Relaxed crystal structures

SnIrSe (P21/c), relaxed in optB86b-vdW:
{"group": "P2_1/c", "cell": {"a": 6.458, "b": 6.396, "c": 6.494, "beta": 113.5}, "sites": [["Sn", "4e", 0.1418, 0.1412, 0.3808], ["Ir", "4e", 0.2895, 0.5068, 0.3027], ["Se", "4e", 0.3476, 0.6306, 0.686]]}

SnIrSe (Pbca), relaxed in optB86b-vdW:
{"group": "Pbca", "cell": {"a": 6.399, "b": 6.384, "c": 11.864}, "sites": [["Ir", "8c", 0.0053, 0.1077, 0.1067], ["Sn", "8c", 0.6347, 0.9831, 0.1843], ["Se", "8c", 0.1339, 0.7462, 0.0706]]}

SrCaSn (Pnma), relaxed in optB86b-vdW:
{"group": "Pnma", "cell": {"a": 8.336, "b": 5.141, "c": 9.522}, "sites": [["Sr", "4c", 0.0207, 0.25, 0.1841], ["Ca", "4c", 0.1507, 0.25, 0.5714], ["Sn", "4c", 0.2645, 0.25, 0.892]]}

BeSnAs2 (I-42d), relaxed in optB86b-vdW:
{"group": "I-42d", "cell": {"a": 5.616, "c": 11.303}, "sites": [["Be", "4a", 0, 0, 0], ["Sn", "4b", 0, 0, 0.5], ["As", "8d", 0.1938, 0.25, 0.125]]}

CaSn4Te5 (I4/mmm), relaxed in optB86b-vdW:
{"group": "I4/mmm", "cell": {"a": 4.495, "c": 31.879}, "sites": [["Ca", "2a", 0, 0, 0], ["Sn", "4e", 0, 0, 0.2007], ["Sn", "4e", 0, 0, 0.3999], ["Te", "2b", 0, 0, 0.5], ["Te", "4e", 0, 0, 0.0998], ["Te", "4e", 0, 0, 0.3003]]}

CaSn4Te5 (R-3m), relaxed in optB86b-vdW:
{"group": "R-3m", "cell": {"a": 4.498, "c": 55.322}, "sites": [["Ca", "3a", 0, 0, 0], ["Sn", "6c", 0, 0, 0.1999], ["Sn", "6c", 0, 0, 0.4004], ["Te", "6c", 0, 0, 0.1003], ["Te", "6c", 0, 0, 0.3003], ["Te", "3b", 0, 0, 0.5]]}

CaSn3Te4 (Pm-3m), relaxed in optB86b-vdW:
{"group": "Pm-3m", "cell": {"a": 6.351}, "sites": [["Ca", "1a", 0, 0, 0], ["Sn", "3c", 0, 0.5, 0.5], ["Te", "1b", 0.5, 0.5, 0.5], ["Te", "3d", 0.5, 0, 0]]}
